Relaxed structures from a DFT study of interstitial O near the interface of Si4O5N2 on Si(001)

They can include metastable forms and reference structures, such as a clean host or a free molecule. Learned potentials proposed many of the starting structures, and made any amorphous part.

A periodic cell (H6N22O55Si154), relaxed in r2SCAN:
237
Lattice="11.5491 0 0 0 11.5491 0 -0.5436 -0.5228 28.8671" pbc="T T T"
O 10.918 7.243 0.165
Si 9.299 3.535 0.301
O 0.416 11.311 0.261
O 3.311 11.313 0.301
Si 10.321 11.353 0.485
Si 2.287 3.553 0.626
O 5.194 6.027 0.634
Si 4.954 11.241 0.597
Si 4.58 7.521 0.674
Si 5.342 3.349 0.793
Si 9.486 7.487 1.006
Si 2.28 7.581 1.023
Si 1.856 11.339 1.097
O 8.829 4.527 1.464
Si 9.588 1.684 1.759
O 5.569 8.096 1.834
Si 1.806 5.516 2.016
Si 9.563 9.589 1.957
Si 5.525 1.483 2.074
Si 5.53 5.268 2.091
Si 1.866 1.827 2.194
Si 5.535 9.683 2.288
Si 1.828 9.425 2.378
Si 9.306 5.747 2.457
Si 7.607 1.744 3.235
Si 11.373 1.88 3.364
Si 7.618 9.694 3.395
Si 3.658 5.567 3.511
Si 11.422 5.583 3.452
Si 11.348 9.471 3.513
Si 3.732 1.741 3.587
Si 7.326 5.748 3.601
Si 3.694 9.578 3.743
Si 7.511 3.681 4.738
Si 11.374 -0.072 4.764
Si 7.594 -0.02 4.816
Si 11.36 7.528 4.832
Si 7.461 7.732 4.822
Si 3.708 3.688 4.907
Si 11.382 3.707 4.85
Si 3.698 7.529 4.883
Si 3.657 -0.073 5.032
Si 1.68 -0.085 6.238
Si 5.663 -0.093 6.22
Si 9.491 -0.077 6.186
Si 1.752 3.69 6.229
Si 5.651 3.686 6.214
Si 9.424 3.718 6.167
Si 1.739 7.561 6.201
Si 9.415 7.574 6.17
Si 5.6 7.616 6.251
Si 9.424 5.65 7.546
Si 1.715 9.51 7.536
Si 9.456 9.52 7.528
Si 1.729 1.798 7.614
Si 5.627 1.79 7.601
Si 9.462 1.814 7.576
Si 1.748 5.64 7.573
Si 5.649 5.645 7.558
Si 5.598 9.538 7.592
Si 3.681 1.773 8.928
Si 7.541 1.778 8.947
Si 3.697 5.649 8.919
Si 11.361 5.649 8.928
Si 3.635 9.537 8.898
Si 7.54 9.519 8.919
Si 11.368 9.517 8.915
Si 11.371 1.798 8.964
Si 7.536 5.647 8.953
Si -0.168 -0.136 10.325
Si 3.653 -0.136 10.306
Si 7.527 -0.136 10.332
Si -0.171 3.715 10.299
Si 3.685 3.697 10.267
Si 7.525 3.699 10.281
Si -0.167 7.608 10.272
Si 3.66 7.617 10.256
Si 7.535 7.603 10.281
Si 1.773 3.675 11.644
Si 5.599 3.701 11.634
Si 9.44 3.66 11.622
Si 9.467 7.623 11.629
Si 5.585 7.677 11.61
Si 1.762 -0.146 11.707
Si 5.566 -0.141 11.672
Si 9.459 -0.136 11.692
Si 1.75 7.577 11.66
Si 9.483 5.631 12.845
Si 5.538 5.712 12.85
Si 5.564 1.775 13.025
Si 1.757 5.604 12.968
Si 1.746 1.776 13.074
Si 9.446 1.778 13.064
Si 1.805 9.478 13.087
Si 5.616 9.538 13.115
Si 9.451 9.509 13.079
Si 7.517 5.788 14.045
Si -0.212 5.449 14.253
Si 3.696 5.685 14.315
Si 7.481 1.737 14.388
Si 3.676 1.824 14.448
Si -0.151 9.431 14.405
Si -0.183 1.721 14.451
Si 3.715 9.469 14.533
Si 7.558 9.636 14.518
Si 7.328 3.87 15.289
Si -0.124 7.374 15.531
Si 7.527 7.56 15.595
Si -0.185 -0.228 15.817
Si 3.736 -0.093 15.825
Si -0.263 3.623 15.842
Si 3.614 3.819 15.755
Si 3.734 7.483 15.881
Si 7.622 -0.006 16.061
Si 9.067 3.863 16.749
Si 5.626 4.451 16.809
Si 9.485 7.09 16.773
Si 1.683 6.886 16.934
Si 1.747 0.175 17.035
Si 5.779 6.804 16.952
H 1.73 1.674 17.054
Si 1.704 4.377 17.073
Si 5.582 -0.042 17.318
N 9.287 5.434 17.407
Si 9.678 -0.036 17.484
O 8.305 2.764 17.782
O 1.364 7.849 18.235
O 5.369 10.109 18.218
N 5.652 1.344 18.435
O 6.045 3.954 18.356
N 9.772 7.635 18.414
O 10.239 1.121 18.541
O 6.28 6.972 18.511
O 9.464 10.236 18.466
Si 6.905 2.598 18.613
O 1.986 3.704 18.555
Si 9.705 6.005 18.942
Si 1.845 -0.061 19.37
O 11.139 5.439 19.449
Si 9.379 8.932 19.422
N 3.562 -0.11 19.619
O 3.415 8.661 19.565
Si 4.431 9.933 19.559
Si 1.807 8.37 19.694
Si 4.542 1.315 19.798
Si 7.138 7.047 19.888
Si 10.867 1.318 20.044
N 1.045 1.48 19.96
Si 1.925 3.03 20.034
N 7.795 8.652 20.018
O 7.413 2.303 20.113
N 8.488 5.909 20.116
N 1.185 9.984 20.067
N 3.485 2.515 20.579
O 1.358 7.093 20.681
O 7.56 -0.318 20.817
Si 0.447 5.692 20.811
O 10.364 9.014 20.761
O 5.41 9.694 20.823
O 10.597 -0.016 20.907
O 10.155 2.492 20.915
H 6.147 6.811 20.938
O 1.327 4.287 20.974
Si 7.015 9.728 21.08
Si 7.051 1.17 21.24
Si -0.115 10.182 21.181
N 5.371 1.149 21.349
Si 9.017 5.627 21.722
N 10.75 5.85 22.02
H 2.905 0.5 22.082
Si 3.88 1.593 22.079
O 8.62 4.142 22.225
Si 9.252 2.66 22.277
O 7.997 1.637 22.464
O 8.11 6.68 22.55
O 7.323 9.252 22.612
O 0.503 10.352 22.678
Si 7.237 7.792 23.317
O 5.648 7.405 23.351
O 10.159 2.439 23.589
O 3.942 2.018 23.653
H 1.275 4.707 23.702
Si 10.967 6.13 23.709
O 10.802 7.711 24.073
Si 0.971 10.868 24.167
O 2.47 -0.078 24.347
H 7.09 4.366 24.287
N 0.87 5.426 24.287
O 3.225 8.066 24.31
O 9.661 5.496 24.453
O 0.015 0.525 24.649
Si 4.703 7.48 24.663
Si 3.565 0.991 24.903
N 7.843 7.706 24.92
Si 10.449 1.641 24.962
N 7.118 4.929 25.125
N 0.868 9.457 25.123
O 4.604 5.993 25.342
Si 8.398 6.045 25.31
Si 10.9 8.72 25.347
O 4.869 0.142 25.354
O 9.782 9.88 25.429
Si 2.192 8.474 25.518
O 9.164 0.884 25.599
N 5.372 8.563 25.817
Si 1.369 5.517 25.938
O 10.95 2.739 26.028
Si 7.054 8.768 26.036
N 7.257 10.485 26.006
O 3.054 1.892 26.147
Si 5.744 5.109 26.122
O 1.817 7.046 26.19
Si 8.877 10.97 26.236
O 2.499 4.431 26.351
Si 5.874 -0.193 26.598
O 2.952 9.337 26.64
N 5.112 3.624 26.703
O 10.877 7.881 26.725
N 8.882 6.099 26.94
Si 3.428 3.256 26.986
N 0.034 5.231 26.993
Si 4.436 9.028 27.166
O 6.344 1.188 27.251
Si -0.323 3.593 27.361
O 6.309 5.954 27.406
Si 10.47 6.468 27.425
O 7.444 8.315 27.552
Si 6.131 2.7 27.784
O 9.212 10.966 27.829
Si 7.634 6.73 27.948
N 5.087 10.454 27.864
O 7.662 3.172 27.973
O 0.87 2.826 28.125
O 4.356 7.808 28.198
O 10.07 3.609 28.47
H 1.228 7.303 28.529
N 3.3 3.012 28.723

A periodic cell (H6N22O55Si154), relaxed in r2SCAN:
237
Lattice="11.5491 0 0 0 11.5491 0 -0.5436 -0.5228 28.8671" pbc="T T T"
O 10.886 7.346 0.142
Si 9.329 3.572 0.19
O 0.412 11.383 0.289
O 3.304 11.353 0.323
Si 10.318 11.434 0.504
O 5.124 6.039 0.593
Si 4.945 11.266 0.621
Si 2.117 3.619 0.708
Si 4.567 7.556 0.662
Si 5.098 3.286 0.805
Si 2.27 7.626 1.026
Si 9.471 7.588 1.013
O 9.904 4.76 1.101
Si 1.851 11.391 1.124
Si 9.542 1.771 1.759
O 5.546 8.081 1.857
Si 5.47 5.235 2.02
Si 9.576 9.669 1.976
Si 5.461 1.476 2.129
Si 1.803 5.588 2.082
Si 1.832 1.859 2.254
Si 5.541 9.68 2.284
Si 9.514 5.759 2.359
Si 1.827 9.465 2.386
Si 7.575 1.738 3.23
Si 11.331 1.919 3.388
Si 7.428 5.595 3.38
Si 7.626 9.678 3.386
Si 3.68 5.594 3.526
Si 11.356 9.512 3.534
Si 3.692 1.747 3.646
Si -0.064 5.685 3.572
Si 3.701 9.598 3.745
Si 7.513 3.659 4.722
Si 7.53 7.617 4.684
Si 7.583 -0.038 4.809
Si 11.361 -0.036 4.783
Si 3.709 3.712 4.925
Si 11.386 3.744 4.874
Si 3.725 7.549 4.888
Si 11.403 7.607 4.908
Si 3.646 -0.076 5.064
Si 5.667 -0.097 6.224
Si 9.476 -0.073 6.191
Si 1.756 3.707 6.248
Si 5.66 3.691 6.212
Si 9.42 3.726 6.169
Si 1.786 7.594 6.24
Si 5.674 7.58 6.181
Si 9.415 7.571 6.157
Si 1.668 -0.074 6.26
Si 5.664 5.648 7.549
Si 9.425 5.656 7.546
Si 9.445 9.517 7.521
Si 1.736 1.811 7.627
Si 5.637 1.791 7.597
Si 9.459 1.819 7.576
Si 1.756 5.657 7.588
Si 1.732 9.53 7.567
Si 5.638 9.506 7.552
Si 3.693 1.776 8.929
Si 3.713 5.654 8.918
Si 11.362 5.655 8.931
Si 3.674 9.53 8.885
Si 7.546 9.52 8.923
Si 11.363 9.512 8.912
Si 7.544 1.782 8.95
Si 11.37 1.802 8.964
Si 7.541 5.654 8.954
Si -0.17 -0.138 10.32
Si 3.677 -0.141 10.297
Si 7.53 -0.134 10.332
Si -0.17 3.718 10.299
Si 3.695 3.7 10.266
Si 7.528 3.704 10.28
Si -0.17 7.61 10.277
Si 3.67 7.619 10.256
Si 7.538 7.606 10.285
Si 1.777 3.676 11.637
Si 5.606 3.703 11.635
Si 9.441 3.662 11.621
Si 9.467 7.625 11.634
Si 5.589 7.678 11.615
Si 1.772 -0.153 11.69
Si 5.575 -0.138 11.676
Si 9.462 -0.136 11.691
Si 1.754 7.578 11.656
Si 9.482 5.63 12.845
Si 5.542 5.712 12.851
Si 5.57 1.778 13.025
Si 1.758 5.603 12.963
Si 1.75 1.771 13.062
Si 9.445 1.779 13.062
Si 1.806 9.479 13.082
Si 5.62 9.54 13.117
Si 9.452 9.511 13.082
Si 7.518 5.786 14.048
Si -0.213 5.447 14.249
Si 3.697 5.682 14.309
Si -0.182 1.719 14.443
Si 7.483 1.735 14.389
Si 3.679 1.825 14.439
Si -0.15 9.431 14.405
Si 3.715 9.471 14.53
Si 7.558 9.637 14.522
Si 7.326 3.867 15.291
Si -0.129 7.37 15.527
Si 7.526 7.559 15.595
Si 3.612 3.816 15.75
Si -0.189 -0.225 15.817
Si 3.737 -0.09 15.818
Si -0.266 3.62 15.838
Si 3.732 7.481 15.87
Si 7.619 -0.005 16.067
Si 9.061 3.857 16.753
Si 5.622 4.451 16.806
Si 9.482 7.084 16.774
Si 5.773 6.805 16.946
Si 1.683 6.871 16.917
Si 1.747 0.192 17.019
H 1.731 1.69 17.031
Si 1.701 4.37 17.067
Si 5.575 -0.038 17.32
N 9.276 5.428 17.408
Si 9.673 -0.041 17.489
O 8.3 2.76 17.792
O 1.367 7.825 18.222
O 5.356 10.11 18.213
N 5.644 1.344 18.443
O 6.039 3.956 18.354
N 9.76 7.628 18.415
O 6.262 6.984 18.508
O 9.456 10.225 18.461
O 10.227 1.098 18.566
Si 6.896 2.599 18.62
O 1.978 3.709 18.555
Si 9.681 6.001 18.946
Si 1.837 -0.057 19.349
Si 9.371 8.927 19.421
O 11.11 5.431 19.458
N 3.551 -0.11 19.619
O 3.409 8.655 19.563
Si 4.418 9.932 19.555
Si 1.799 8.361 19.676
Si 4.53 1.315 19.804
Si 7.115 7.06 19.886
N 1.037 1.48 19.953
Si 1.909 3.034 20.033
N 7.785 8.659 20.02
N 1.17 9.978 20.008
Si 10.863 1.302 20.066
O 7.393 2.314 20.125
N 8.457 5.915 20.116
N 3.47 2.518 20.581
O 1.333 7.095 20.674
O 7.548 -0.308 20.818
Si 0.42 5.694 20.818
O 10.363 9.007 20.753
O 5.4 9.699 20.818
O 10.134 2.481 20.915
H 6.119 6.832 20.934
O 10.63 -0.024 20.959
O 1.302 4.287 20.975
Si 7.003 9.737 21.078
Si -0.09 10.154 21.165
Si 7.035 1.178 21.25
N 5.353 1.151 21.36
Si 8.978 5.636 21.723
N 10.712 5.858 22.021
H 2.882 0.509 22.089
Si 3.858 1.602 22.083
O 8.591 4.147 22.219
Si 9.234 2.67 22.276
O 7.986 1.64 22.474
O 8.064 6.683 22.557
O 7.298 9.262 22.612
O 0.62 10.234 22.627
Si 7.205 7.808 23.326
O 5.615 7.425 23.379
O 10.158 2.485 23.579
O 3.91 2.035 23.656
Si 10.909 6.168 23.708
H 1.138 4.676 23.76
O 10.751 7.759 24.025
Si 1.032 10.807 24.111
H 7.01 4.39 24.345
N 0.807 5.467 24.299
O 2.518 -0.117 24.378
O 0.024 0.466 24.425
O 3.194 8.078 24.362
O 9.604 5.543 24.471
Si 4.684 7.523 24.7
Si 3.563 1.014 24.919
Si 10.575 1.632 24.883
N 7.811 7.746 24.93
N 0.858 9.448 25.134
N 7.056 4.954 25.182
Si 8.339 6.078 25.337
Si 10.874 8.734 25.323
O 4.914 0.266 25.406
O 4.56 6.048 25.401
O 9.774 9.904 25.44
O 9.311 0.931 25.625
Si 2.162 8.458 25.575
O -0.186 2.669 25.846
N 5.362 8.646 25.818
Si 1.265 5.515 25.961
Si 7.049 8.848 26.036
N 7.282 10.576 26.025
O 3.01 1.909 26.152
Si 5.686 5.155 26.186
O 1.759 7.03 26.238
Si 8.919 11.033 26.246
O 2.387 4.424 26.369
Si 5.926 -0.073 26.645
O 10.84 7.848 26.668
O 2.926 9.334 26.689
N 5.024 3.683 26.786
Si 3.337 3.276 27.003
N -0.1 5.179 26.986
N 8.808 6.128 26.971
Si -0.446 3.494 27.216
Si 4.44 9.11 27.177
O 6.463 1.317 27.29
O 6.252 6.036 27.441
Si 10.403 6.474 27.422
O 7.428 8.386 27.554
O 9.617 3.08 27.671
O 9.223 11.008 27.843
Si 5.987 2.753 27.915
N 5.083 10.556 27.872
Si 7.584 6.802 27.973
O 4.402 7.906 28.237
O 0.485 2.901 28.39
O 7.309 3.463 28.519
H 1.183 7.31 28.541
N 3.08 3.011 28.718

A periodic cell (H6N22O55Si154, charge +1, net moment 1 μB), relaxed in r2SCAN:
237
Lattice="11.5491 0 0 0 11.5491 0 -0.5436 -0.5228 28.8671" pbc="T T T"
O 10.786 7.316 0.116
O 3.315 11.33 0.34
O 0.41 11.364 0.299
O 8.097 7.197 0.505
Si 10.314 11.423 0.492
Si 9.271 3.857 0.555
O 5.178 6.042 0.574
Si 4.564 7.539 0.638
Si 4.962 11.259 0.612
Si 2.186 3.571 0.668
Si 5.18 3.298 0.794
Si 2.263 7.581 1.006
Si 1.855 11.358 1.123
Si 9.571 7.438 1.216
Si 9.559 1.796 1.809
O 5.458 8.071 1.889
Si 5.527 5.25 2.009
Si 9.622 9.616 2.028
Si 5.501 1.476 2.12
Si 1.841 5.526 2.062
Si 1.845 1.833 2.249
Si 9.506 5.442 2.32
Si 5.548 9.666 2.293
Si 1.849 9.421 2.388
Si 7.592 1.716 3.267
Si 11.361 1.856 3.418
Si 7.453 5.585 3.41
Si 7.642 9.643 3.392
Si -0.052 5.51 3.51
Si 3.717 5.566 3.508
Si 3.718 1.731 3.626
Si 11.395 9.473 3.563
Si 3.711 9.586 3.756
Si 7.52 3.644 4.746
Si 7.531 7.596 4.703
Si 7.594 -0.075 4.822
Si 11.397 7.492 4.841
Si 11.392 11.46 4.822
Si 3.732 3.69 4.922
Si 11.426 3.662 4.92
Si 3.733 7.52 4.881
Si 3.66 -0.087 5.068
Si 9.433 7.528 6.142
Si 9.487 -0.107 6.202
Si 5.671 3.665 6.226
Si 9.437 3.691 6.179
Si 1.775 7.533 6.204
Si 5.674 7.553 6.186
Si 5.678 11.427 6.232
Si 1.695 -0.101 6.283
Si 1.796 3.665 6.269
Si 9.442 5.625 7.547
Si 1.739 9.476 7.55
Si 9.464 9.475 7.515
Si 5.648 1.765 7.608
Si 9.472 1.788 7.586
Si 1.772 5.624 7.591
Si 5.668 5.624 7.556
Si 5.641 9.479 7.556
Si 1.762 1.778 7.653
Si 3.714 1.747 8.949
Si 3.724 5.632 8.926
Si 11.375 5.632 8.93
Si 3.677 9.493 8.881
Si 7.558 9.488 8.915
Si 11.377 9.486 8.906
Si -0.166 1.778 8.969
Si 7.557 1.756 8.957
Si 7.553 5.63 8.952
Si -0.155 -0.164 10.316
Si 3.684 -0.175 10.299
Si 7.542 -0.163 10.327
Si -0.158 3.697 10.298
Si 3.704 3.679 10.272
Si 7.537 3.684 10.28
Si -0.156 7.587 10.273
Si 3.679 7.593 10.261
Si 7.547 7.581 10.282
Si 9.452 3.645 11.62
Si 1.785 3.659 11.639
Si 5.616 3.686 11.638
Si 9.478 7.609 11.63
Si 5.601 7.66 11.617
Si 1.779 -0.173 11.692
Si 5.586 -0.165 11.674
Si 9.474 -0.157 11.684
Si 1.762 7.562 11.658
Si 9.493 5.615 12.839
Si 5.545 5.695 12.853
Si 5.575 1.759 13.021
Si 1.765 5.589 12.96
Si 1.758 1.755 13.058
Si 9.456 1.759 13.054
Si 1.815 9.462 13.084
Si 5.628 9.521 13.119
Si 9.461 9.495 13.076
Si 7.529 5.774 14.044
Si -0.204 5.437 14.251
Si 3.698 5.674 14.313
Si -0.173 1.708 14.442
Si 7.494 1.721 14.385
Si 3.681 1.812 14.44
Si -0.143 9.421 14.404
Si 3.721 9.462 14.532
Si 7.569 9.627 14.52
Si 7.33 3.856 15.282
Si -0.118 7.362 15.525
Si 7.534 7.55 15.586
Si 3.611 3.807 15.747
Si -0.179 -0.234 15.811
Si 3.736 -0.098 15.821
Si -0.259 3.611 15.834
Si 3.733 7.476 15.873
Si 7.625 -0.014 16.063
Si 9.065 3.851 16.751
Si 5.624 4.446 16.795
Si 9.491 7.079 16.772
Si 5.778 6.8 16.937
Si 1.684 6.878 16.935
Si 1.748 0.174 17.034
H 1.731 1.673 17.041
Si 1.704 4.369 17.073
Si 5.578 -0.039 17.32
N 9.286 5.423 17.402
Si 9.685 -0.039 17.483
O 8.298 2.758 17.783
O 1.362 7.843 18.23
O 5.352 10.107 18.204
O 6.039 3.957 18.341
N 5.646 1.344 18.438
N 9.773 7.626 18.408
O 10.234 1.117 18.541
O 6.273 6.976 18.493
O 9.484 10.226 18.452
Si 6.895 2.602 18.614
O 1.977 3.703 18.554
Si 9.692 5.999 18.942
Si 1.836 -0.059 19.371
Si 9.384 8.929 19.415
O 11.121 5.429 19.452
Si 4.417 9.934 19.55
N 3.553 -0.108 19.615
O 3.405 8.66 19.562
Si 1.796 8.368 19.692
Si 4.531 1.316 19.802
Si 7.124 7.063 19.873
Si 10.858 1.316 20.049
N 1.035 1.48 19.958
Si 1.912 3.033 20.037
N 7.791 8.665 19.992
O 7.391 2.332 20.12
N 8.466 5.917 20.107
N 1.176 9.984 20.058
N 3.472 2.518 20.577
O 1.339 7.093 20.678
O 7.55 -0.293 20.778
Si 0.426 5.693 20.815
O 10.361 9.013 20.759
O 5.407 9.703 20.805
O 10.594 -0.016 20.918
O 10.138 2.494 20.906
H 6.125 6.84 20.916
O 1.308 4.288 20.976
Si 7.013 9.751 21.046
Si 7.037 1.185 21.237
Si -0.115 10.181 21.184
N 5.358 1.154 21.356
Si 8.985 5.638 21.716
N 10.72 5.863 22.019
H 2.895 0.506 22.091
Si 3.864 1.606 22.08
O 8.597 4.151 22.218
Si 9.237 2.671 22.269
O 7.989 1.64 22.462
O 8.056 6.685 22.536
O 7.324 9.283 22.578
O 0.526 10.344 22.674
O 5.589 7.489 23.309
Si 7.19 7.826 23.275
O 3.907 2.054 23.649
O 10.147 2.469 23.579
H 1.244 4.768 23.74
Si 10.923 6.175 23.704
O 10.76 7.767 24.027
H 7.069 4.356 24.22
Si 0.978 10.88 24.163
N 0.816 5.48 24.317
O 3.154 8.124 24.324
O 2.487 -0.08 24.376
O 9.613 5.552 24.457
O 0.023 0.551 24.599
Si 4.641 7.533 24.622
Si 3.535 1.047 24.915
Si 10.476 1.675 24.943
N 7.781 7.75 24.88
N 7.04 4.939 25.044
O 4.499 5.999 25.2
N 0.825 9.491 25.151
Si 8.31 6.077 25.264
Si 10.848 8.757 25.315
O 4.879 0.303 25.428
O 9.739 9.925 25.402
O 9.203 0.941 25.631
Si 2.146 8.511 25.557
N 5.325 8.62 25.783
O 11.038 2.772 25.977
Si 5.627 5.112 25.992
Si 1.284 5.566 25.976
Si 7.012 8.855 25.976
N 7.241 10.576 26.001
O 2.956 1.955 26.126
O 1.761 7.088 26.24
Si 8.875 11.024 26.237
O 2.408 4.482 26.419
Si 5.913 -0.049 26.642
N 5.042 3.662 26.727
O 10.77 7.887 26.672
O 2.922 9.376 26.673
N 8.738 6.119 26.92
Si 3.349 3.289 26.995
N -0.08 5.267 27.003
O 6.121 6.068 27.207
Si 4.431 9.115 27.153
O 6.49 1.328 27.288
Si -0.433 3.619 27.341
Si 10.332 6.498 27.389
O 7.407 8.38 27.485
Si 7.424 6.78 27.785
O 9.213 10.979 27.835
Si 6.048 2.786 27.889
N 5.085 10.556 27.862
O 4.397 7.933 28.244
O 0.666 2.874 28.253
O 9.807 3.559 28.251
O 7.367 3.497 28.517
H 1.112 7.29 28.555
N 3.163 2.995 28.721

A periodic cell (H6N22O55Si154), relaxed in r2SCAN:
237
Lattice="11.5491 0 0 0 11.5491 0 -0.5436 -0.5228 28.8671" pbc="T T T"
O 10.783 7.315 0.113
O 3.313 11.326 0.321
O 0.409 11.364 0.282
O 8.095 7.196 0.502
Si 10.315 11.42 0.494
Si 9.273 3.855 0.559
O 5.176 6.043 0.567
Si 4.556 7.538 0.636
Si 4.957 11.254 0.614
Si 2.186 3.572 0.671
Si 5.181 3.3 0.8
Si 2.258 7.58 1.007
Si 1.854 11.356 1.114
Si 9.569 7.439 1.22
Si 9.559 1.793 1.801
O 5.451 8.069 1.885
Si 5.524 5.252 2.006
Si 9.625 9.616 2.022
Si 5.495 1.471 2.112
Si 1.836 5.525 2.054
Si 1.846 1.827 2.236
Si 9.503 5.443 2.317
Si 5.546 9.666 2.284
Si 1.847 9.428 2.378
Si 7.589 1.715 3.26
Si 11.362 1.853 3.412
Si 7.448 5.586 3.408
Si 7.64 9.64 3.383
Si -0.054 5.511 3.509
Si 3.713 5.571 3.505
Si 3.715 1.732 3.623
Si 11.397 9.467 3.561
Si 3.712 9.589 3.749
Si 7.517 3.642 4.738
Si 7.528 7.595 4.698
Si 7.59 -0.077 4.813
Si 11.392 7.491 4.837
Si 11.39 11.459 4.811
Si 3.73 3.691 4.913
Si 11.425 3.659 4.91
Si 3.728 7.525 4.873
Si 3.655 -0.083 5.059
Si 9.43 7.527 6.14
Si 9.486 -0.11 6.194
Si 5.668 3.665 6.221
Si 9.434 3.69 6.172
Si 1.771 7.533 6.2
Si 5.668 7.554 6.182
Si 5.674 11.426 6.225
Si 1.692 -0.102 6.276
Si 1.793 3.665 6.264
Si 9.437 5.624 7.544
Si 1.732 9.476 7.543
Si 9.46 9.475 7.511
Si 1.759 1.777 7.646
Si 5.646 1.763 7.601
Si 9.469 1.785 7.579
Si 1.77 5.624 7.587
Si 5.667 5.624 7.552
Si 5.637 9.479 7.552
Si 3.71 1.747 8.943
Si 3.721 5.63 8.923
Si 11.372 5.629 8.928
Si 3.67 9.493 8.876
Si 7.554 9.488 8.913
Si 11.374 9.485 8.904
Si -0.168 1.778 8.965
Si 7.553 1.756 8.953
Si 7.55 5.628 8.951
Si -0.16 -0.164 10.314
Si 3.68 -0.176 10.295
Si 7.538 -0.163 10.326
Si -0.163 3.695 10.297
Si 3.704 3.677 10.27
Si 7.534 3.681 10.28
Si -0.161 7.586 10.272
Si 3.676 7.594 10.258
Si 7.544 7.581 10.282
Si 9.448 3.645 11.62
Si 1.783 3.658 11.636
Si 5.613 3.685 11.638
Si 9.475 7.607 11.63
Si 5.596 7.66 11.614
Si 1.777 -0.173 11.688
Si 5.581 -0.165 11.671
Si 9.47 -0.156 11.685
Si 1.759 7.559 11.655
Si 9.49 5.614 12.842
Si 5.546 5.696 12.853
Si 5.572 1.756 13.021
Si 1.762 5.586 12.961
Si 1.754 1.755 13.058
Si 9.452 1.76 13.057
Si 1.811 9.462 13.081
Si 5.626 9.521 13.118
Si 9.458 9.494 13.078
Si 7.526 5.774 14.043
Si -0.207 5.436 14.249
Si 3.697 5.673 14.309
Si -0.176 1.709 14.44
Si 7.488 1.722 14.384
Si 3.679 1.812 14.438
Si -0.145 9.42 14.401
Si 3.718 9.46 14.529
Si 7.565 9.626 14.518
Si 7.329 3.856 15.284
Si -0.121 7.362 15.525
Si 7.533 7.549 15.588
Si 3.609 3.807 15.747
Si -0.184 -0.234 15.81
Si 3.734 -0.1 15.819
Si -0.263 3.611 15.836
Si 3.73 7.474 15.871
Si 7.622 -0.014 16.063
Si 9.064 3.852 16.748
Si 5.621 4.444 16.794
Si 9.489 7.08 16.768
Si 5.775 6.798 16.934
Si 1.683 6.876 16.93
Si 1.746 0.173 17.029
H 1.732 1.672 17.047
Si 1.7 4.369 17.068
Si 5.576 -0.041 17.314
N 9.284 5.424 17.403
Si 9.68 -0.039 17.478
O 8.298 2.76 17.787
O 1.362 7.839 18.231
O 5.351 10.108 18.207
O 6.034 3.956 18.344
N 5.645 1.342 18.439
N 9.774 7.626 18.409
O 10.232 1.115 18.541
O 6.267 6.975 18.494
O 9.482 10.228 18.456
Si 6.893 2.602 18.611
O 1.974 3.706 18.555
Si 9.691 5.999 18.939
Si 1.833 -0.06 19.364
Si 9.383 8.928 19.413
O 11.119 5.428 19.454
Si 4.415 9.934 19.549
N 3.549 -0.108 19.618
O 3.403 8.661 19.567
Si 1.794 8.367 19.69
Si 4.529 1.315 19.799
Si 7.123 7.061 19.869
Si 10.856 1.315 20.046
N 1.033 1.481 19.958
Si 1.909 3.033 20.034
N 7.789 8.664 19.992
O 7.387 2.332 20.12
N 8.466 5.916 20.106
N 1.173 9.983 20.056
N 3.47 2.518 20.576
O 1.337 7.094 20.68
O 7.547 -0.294 20.779
Si 0.425 5.693 20.814
O 10.358 9.014 20.76
O 5.405 9.703 20.806
O 10.593 -0.015 20.919
O 10.136 2.493 20.906
H 6.127 6.839 20.916
O 1.308 4.288 20.977
Si 7.011 9.75 21.044
Si 7.034 1.185 21.234
Si -0.117 10.181 21.182
N 5.355 1.153 21.355
Si 8.984 5.638 21.714
N 10.719 5.863 22.018
H 2.892 0.504 22.089
Si 3.861 1.604 22.078
O 8.596 4.151 22.217
Si 9.234 2.67 22.267
O 7.985 1.64 22.46
O 8.055 6.684 22.534
O 7.323 9.282 22.576
O 0.526 10.346 22.672
O 5.588 7.488 23.306
Si 7.188 7.825 23.274
O 3.904 2.054 23.646
O 10.143 2.467 23.578
H 1.24 4.765 23.738
Si 10.922 6.175 23.703
O 10.758 7.767 24.023
H 7.072 4.353 24.218
Si 0.977 10.881 24.162
N 0.815 5.48 24.314
O 3.154 8.12 24.318
O 2.484 -0.077 24.374
O 9.61 5.552 24.454
O 0.02 0.551 24.596
Si 4.64 7.531 24.621
Si 3.535 1.049 24.915
Si 10.473 1.674 24.945
N 7.78 7.749 24.877
N 7.04 4.939 25.04
N 0.825 9.489 25.146
O 4.501 5.996 25.194
Si 8.308 6.077 25.264
Si 10.846 8.756 25.313
O 4.879 0.303 25.422
O 9.738 9.925 25.398
O 9.2 0.937 25.628
Si 2.147 8.509 25.552
N 5.323 8.618 25.78
O 11.033 2.773 25.976
Si 5.626 5.108 25.991
Si 1.284 5.564 25.975
Si 7.009 8.854 25.974
N 7.238 10.575 25.995
O 2.955 1.958 26.123
O 1.761 7.087 26.233
Si 8.872 11.021 26.239
O 2.41 4.482 26.412
Si 5.91 -0.051 26.642
N 5.043 3.66 26.724
O 10.77 7.884 26.667
O 2.923 9.377 26.663
N 8.738 6.12 26.917
Si 3.349 3.29 27.001
N -0.081 5.267 26.998
O 6.123 6.07 27.198
Si 4.43 9.114 27.154
O 6.486 1.328 27.283
Si -0.431 3.617 27.344
Si 10.332 6.497 27.39
O 7.407 8.379 27.48
Si 7.425 6.779 27.785
O 9.208 10.973 27.832
Si 6.048 2.786 27.894
N 5.085 10.554 27.858
O 0.675 2.873 28.243
O 4.391 7.925 28.235
O 9.811 3.562 28.253
O 7.374 3.495 28.506
H 1.112 7.285 28.552
N 3.164 2.998 28.719
